Relaxed point defects in OLiRb (Pnma)

Each is one defect in a periodic cell, named by the atoms that it adds and removes. Nearby atoms may have rearranged, and its site needn't be the most stable one. Unless it was free, the lattice is the bulk crystal's, which may come from another functional.

One O vacancy (Li16O15Rb16, charge +2), loosely relaxed in r2SCAN:
47
Lattice="-6.5234 -6.9866 0 6.5234 -6.9866 0 -6.5234 0 8.878" pbc="T T T"
Li -0.658 -6.114 0.009
Li -0.695 -9.557 0.068
Li -0.695 -2.669 0.071
O 1.243 -6.115 0.41
O 1.255 -9.601 0.455
O 1.254 -2.628 0.454
Rb -3.292 -11.379 1.625
Rb 3.235 -7.841 1.623
Rb -3.155 -7.96 1.719
Rb -3.161 -4.27 1.719
Rb -0.052 -11.286 2.879
Rb -6.576 -7.934 2.878
Rb 0.073 -7.843 2.862
Rb 0.069 -4.393 2.864
O -2.071 -6.116 3.923
O -2.058 -2.624 3.949
O -2.057 -9.609 3.954
O -8.592 -6.117 3.987
Li -2.606 -11.353 4.418
Li -2.58 -7.859 4.425
Li -3.937 -6.117 4.402
Li -2.582 -4.372 4.424
Li -2.607 -0.881 4.416
Li -3.935 -13.105 4.514
Li -3.933 -9.613 4.486
Li -3.934 -2.622 4.482
O -4.464 -7.857 4.859
O -4.468 -4.378 4.857
O -4.455 -11.355 4.988
O -4.455 -0.882 4.992
Rb -0.056 -6.113 5.94
Rb -6.529 -9.566 6.019
Rb -6.517 -6.117 6.021
Rb -6.529 -2.678 6.018
Rb -3.395 -6.109 7.136
Rb -9.646 -6.113 7.184
Rb -3.202 -2.665 7.249
Rb -3.206 -9.561 7.26
O -7.6 -11.384 8.493
O -7.75 -7.865 8.507
O -1.077 -7.833 8.483
O -7.746 -4.362 8.507
Li -5.855 -11.104 8.666
Li -5.856 -1.125 8.664
Li -1.144 -6.116 8.774
Li -5.834 -7.849 8.872
Li -5.833 -4.381 8.874

One interstitial Li atom (Li17O16Rb16, charge +1), relaxed in r2SCAN:
49
Lattice="-6.5234 -6.9866 0 6.5234 -6.9866 0 -6.5234 0 8.878" pbc="T T T"
Li -0.765 -13.033 0.127
Li 0.657 -11.335 0.1
O -1.301 -11.192 0.137
O 1.332 -9.609 0.087
O -1.3 -8.02 0.139
Li 0.659 -7.879 0.096
Li -0.763 -6.18 0.121
O -5.395 -6.088 0.356
O 1.13 -6.14 0.352
O 1.112 -2.622 0.37
Li -1.62 -9.609 1.475
Rb 3.23 -7.932 1.552
Rb -3.296 -4.302 1.554
Rb -3.587 -7.654 1.677
Rb 2.947 -4.576 1.673
Rb -6.648 -7.897 2.786
Rb -0.137 -4.33 2.789
Rb 0.082 -11.544 2.923
Rb 0.079 -7.675 2.921
O -2.064 -9.608 3.422
O -2.074 -2.62 4
O -8.517 -6.123 4.13
O -1.991 -6.107 4.131
Li -2.552 -11.336 4.237
Li -3.919 -9.608 4.159
Li -2.552 -7.879 4.236
Li -3.879 -13.089 4.536
Li -3.878 -6.129 4.533
Li -2.586 -4.364 4.475
Li -2.587 -0.878 4.478
Li -3.909 -2.622 4.558
O -4.437 -11.314 4.698
O -4.435 -7.903 4.701
O -4.445 -4.379 4.991
O -4.448 -0.865 4.989
Rb -6.365 -9.609 5.861
Rb -6.491 -2.625 6.01
Rb -6.46 -6.138 6.135
Rb 0.063 -6.095 6.135
Rb -3.215 -9.595 7.095
Rb -9.779 -6.114 7.306
Rb -3.249 -6.087 7.31
Rb -3.281 -2.609 7.407
O -1.29 -7.813 8.465
O -7.812 -4.411 8.463
Li -7.021 -9.607 8.605
Li -5.949 -4.385 8.831
Li -7.277 -2.62 8.832
Li -5.95 -0.856 8.835

One Rb vacancy (Li16O16Rb15, charge -1), relaxed in r2SCAN:
47
Lattice="-6.5234 -6.9866 0 6.5234 -6.9866 0 -6.5234 0 8.878" pbc="T T T"
Li 0.726 -11.341 0.018
Li -0.726 -6.111 0.02
Li 0.724 -0.88 0.019
Li 0.674 -7.813 0.064
Li 0.673 -4.409 0.066
O 1.255 -9.567 0.426
O -5.28 -6.111 0.447
O 1.252 -2.655 0.426
O 1.074 -6.112 0.705
Rb -3.262 -11.414 1.535
Rb 3.262 -7.801 1.54
Rb -3.251 -7.88 1.558
Rb -3.249 -4.346 1.561
Rb -0.021 -11.372 2.796
Rb -6.544 -7.847 2.797
Rb 0.013 -7.871 2.866
Rb 0.015 -4.358 2.866
O -2.087 -6.116 3.913
O -2.068 -9.614 4.011
O -8.592 -6.116 4.018
O -2.067 -2.619 4.015
Li -2.646 -7.857 4.344
Li -2.646 -4.376 4.347
Li -2.604 -11.364 4.444
Li -3.953 -9.635 4.425
Li -3.954 -2.598 4.424
Li -2.604 -0.869 4.445
Li -3.989 -13.103 4.466
Li -3.934 -6.116 4.555
O -4.527 -7.893 4.756
O -4.529 -4.339 4.753
O -4.495 -11.359 4.897
O 2.026 -7.861 4.894
Rb -6.512 -9.597 6.048
Rb -6.515 -2.643 6.045
Rb -6.397 -6.117 6.114
Rb -0.253 -6.118 6.127
Rb -3.244 -9.254 7.229
Rb -9.806 -6.107 7.215
Rb -3.241 -2.958 7.23
O -7.706 -7.858 8.378
O -7.706 -4.366 8.378
O -7.649 -11.318 8.494
O -1.129 -7.888 8.498
Li -7.213 -13.097 8.849
Li -7.146 -9.578 8.842
Li -7.149 -2.644 8.843

One Li vacancy (Li15O16Rb16, charge -1), loosely relaxed in r2SCAN:
47
Lattice="-6.5234 -6.9866 0 6.5234 -6.9866 0 -6.5234 0 8.878" pbc="T T T"
Li 0.666 -11.359 0.038
Li 0.678 -7.87 0.007
Li 0.68 -4.36 0.009
Li 0.665 -0.869 0.038
O 1.245 -6.116 0.35
O 1.19 -9.619 0.495
O -5.324 -6.114 0.454
O 1.19 -2.609 0.492
Rb -3.235 -11.377 1.554
Rb -3.218 -7.853 1.637
Rb 3.289 -7.844 1.555
Rb -3.221 -4.385 1.639
Rb 0.087 -11.363 2.874
Rb -6.437 -7.855 2.878
Rb 0.007 -7.89 2.871
Rb 0.011 -4.342 2.867
O -2.112 -9.579 3.884
O -8.543 -6.115 3.907
O -2.11 -2.651 3.878
O -1.892 -6.114 3.985
Li -2.565 -11.351 4.344
Li -2.563 -0.882 4.343
Li -2.822 -7.679 4.42
Li -2.822 -4.55 4.417
Li -3.878 -13.105 4.464
Li -3.919 -9.665 4.505
Li -3.917 -2.571 4.501
O -4.411 -11.407 4.94
O 2.115 -7.818 4.942
O -4.576 -8.061 5.066
O -4.577 -4.174 5.063
Rb -6.647 -9.693 6.028
Rb -6.405 -6.121 5.954
Rb -6.652 -2.549 6.033
Rb 0.045 -6.118 6.071
Rb -3.244 -6.11 6.983
Rb -3.326 -9.605 7.294
Rb -9.723 -6.109 7.269
Rb -3.324 -2.616 7.297
O -7.719 -11.349 8.41
O -1.196 -7.865 8.411
O -7.733 -7.866 8.461
O -7.731 -4.362 8.461
Li -7.223 -13.1 8.83
Li -7.164 -6.115 8.811
Li -7.205 -9.61 8.876
Li -7.205 -2.618 8.875
